Relaxed crystal structures

FeAl15Sn8O32 (P1), relaxed in HSEsol:
{"group": "P1", "cell": {"a": 9.661, "b": 10.597, "c": 9.668, "alpha": 75.96, "beta": 62.45, "gamma": 104.28}, "sites": [["Fe", "1a", 0.8923, 0.3289, 0.0584], ["Al", "1a", 0.6086, 0.1666, 0.4461], ["Al", "1a", 0.6911, 0.3314, 0.8575], ["Al", "1a", 0.8091, 0.1696, 0.6383], ["Al", "1a", 0.389, 0.3283, 0.5584], ["Al", "1a", 0.1155, 0.1691, 0.9388], ["Al", "1a", 0.191, 0.3286, 0.3605], ["Al", "1a", 0.3102, 0.1707, 0.136], ["Al", "1a", 0.888, 0.8305, 0.0584], ["Al", "1a", 0.6118, 0.6707, 0.4409], ["Al", "1a", 0.6917, 0.8293, 0.8619], ["Al", "1a", 0.8093, 0.6723, 0.6357], ["Al", "1a", 0.386, 0.8277, 0.56], ["Al", "1a", 0.114, 0.6753, 0.9411], ["Al", "1a", 0.1918, 0.8296, 0.361], ["Al", "1a", 0.3093, 0.6697, 0.1386], ["Sn", "1a", 0.1139, 0.4508, 0.6342], ["Sn", "1a", 0.4111, 0.0479, 0.8405], ["Sn", "1a", 0.608, 0.448, 0.1428], ["Sn", "1a", 0.9128, 0.0459, 0.3401], ["Sn", "1a", 0.1122, 0.9511, 0.6384], ["Sn", "1a", 0.4124, 0.5499, 0.8386], ["Sn", "1a", 0.61, 0.9495, 0.1404], ["Sn", "1a", 0.9102, 0.5511, 0.3371], ["O", "1a", 0.4453, -0.0028, 0.5549], ["O", "1a", 0.7009, -0.0004, 0.7998], ["O", "1a", 0.7057, 0.3162, 0.037], ["O", "1a", 0.6454, 0.1821, 0.6059], ["O", "1a", 0.0562, 0.3063, 0.8772], ["O", "1a", 0.3075, 0.1935, 0.7592], ["O", "1a", 0.8597, 0.3039, 0.7067], ["O", "1a", 0.4888, 0.1969, 0.9417], ["O", "1a", 0.9499, 0.001, 0.0492], ["O", "1a", 0.204, 0.0006, 0.2965], ["O", "1a", 0.2158, 0.3168, 0.5334], ["O", "1a", 0.1469, 0.1831, 0.1026], ["O", "1a", 0.5426, 0.301, 0.3914], ["O", "1a", 0.8012, 0.1859, 0.272], ["O", "1a", 0.3585, 0.3035, 0.2063], ["O", "1a", 0.9885, 0.1945, 0.4453], ["O", "1a", 0.4535, 0.4992, 0.5477], ["O", "1a", 0.6997, 0.501, 0.7941], ["O", "1a", 0.712, 0.8159, 0.038], ["O", "1a", 0.6459, 0.686, 0.6029], ["O", "1a", 0.0443, 0.8072, 0.8901], ["O", "1a", 0.3029, 0.6949, 0.7624], ["O", "1a", 0.8591, 0.8035, 0.708], ["O", "1a", 0.4889, 0.696, 0.9449], ["O", "1a", 0.9446, 0.5065, 0.0568], ["O", "1a", 0.2001, 0.4989, 0.2985], ["O", "1a", 0.2115, 0.8158, 0.5374], ["O", "1a", 0.1482, 0.6857, 0.1037], ["O", "1a", 0.5409, 0.8029, 0.392], ["O", "1a", 0.8059, 0.6982, 0.2606], ["O", "1a", 0.3594, 0.8023, 0.2089], ["O", "1a", 0.9889, 0.6981, 0.4427]]}

NiAl15Sn8O32 (P1), relaxed in r2SCAN:
{"group": "P1", "cell": {"a": 9.724, "b": 10.679, "c": 9.731, "alpha": 75.93, "beta": 62.41, "gamma": 104.33}, "sites": [["Ni", "1a", 0.8918, 0.3315, 0.0579], ["Al", "1a", 0.6103, 0.1673, 0.4435], ["Al", "1a", 0.6917, 0.3309, 0.8589], ["Al", "1a", 0.8089, 0.1696, 0.6383], ["Al", "1a", 0.3891, 0.329, 0.5586], ["Al", "1a", 0.1135, 0.1701, 0.9409], ["Al", "1a", 0.1926, 0.3299, 0.3605], ["Al", "1a", 0.3104, 0.1713, 0.1369], ["Al", "1a", 0.8879, 0.8312, 0.059], ["Al", "1a", 0.612, 0.6709, 0.4417], ["Al", "1a", 0.6917, 0.8296, 0.8622], ["Al", "1a", 0.8088, 0.6721, 0.6369], ["Al", "1a", 0.3857, 0.8278, 0.5593], ["Al", "1a", 0.1118, 0.6744, 0.9407], ["Al", "1a", 0.192, 0.8302, 0.3606], ["Al", "1a", 0.3083, 0.6695, 0.1381], ["Sn", "1a", 0.11, 0.4487, 0.6398], ["Sn", "1a", 0.4102, 0.0501, 0.8404], ["Sn", "1a", 0.6124, 0.4479, 0.143], ["Sn", "1a", 0.9132, 0.0504, 0.339], ["Sn", "1a", 0.1115, 0.951, 0.6383], ["Sn", "1a", 0.4111, 0.5506, 0.8393], ["Sn", "1a", 0.6096, 0.9496, 0.1407], ["Sn", "1a", 0.9091, 0.5522, 0.3408], ["O", "1a", 0.4484, -0.0022, 0.5504], ["O", "1a", 0.703, -0.0002, 0.7983], ["O", "1a", 0.7042, 0.3133, 0.0397], ["O", "1a", 0.6465, 0.1819, 0.604], ["O", "1a", 0.0515, 0.3044, 0.8802], ["O", "1a", 0.3058, 0.1953, 0.7605], ["O", "1a", 0.858, 0.3025, 0.7079], ["O", "1a", 0.4888, 0.1981, 0.9423], ["O", "1a", 0.9506, 0.0008, 0.0502], ["O", "1a", 0.2042, 0.0007, 0.2957], ["O", "1a", 0.2164, 0.3179, 0.5338], ["O", "1a", 0.1481, 0.1841, 0.1024], ["O", "1a", 0.5428, 0.3011, 0.3928], ["O", "1a", 0.8042, 0.1884, 0.2678], ["O", "1a", 0.3581, 0.3028, 0.2078], ["O", "1a", 0.9895, 0.1963, 0.4455], ["O", "1a", 0.4559, 0.499, 0.548], ["O", "1a", 0.7028, 0.5007, 0.7926], ["O", "1a", 0.7128, 0.8163, 0.0375], ["O", "1a", 0.6465, 0.6865, 0.603], ["O", "1a", 0.0434, 0.807, 0.8914], ["O", "1a", 0.301, 0.6952, 0.7623], ["O", "1a", 0.8581, 0.8028, 0.709], ["O", "1a", 0.4888, 0.6976, 0.9444], ["O", "1a", 0.9372, 0.5076, 0.0508], ["O", "1a", 0.2009, 0.4991, 0.2965], ["O", "1a", 0.2115, 0.816, 0.5367], ["O", "1a", 0.1462, 0.6824, 0.1031], ["O", "1a", 0.5396, 0.8014, 0.3933], ["O", "1a", 0.806, 0.6994, 0.2611], ["O", "1a", 0.3572, 0.8018, 0.2085], ["O", "1a", 0.9884, 0.6994, 0.4427]]}
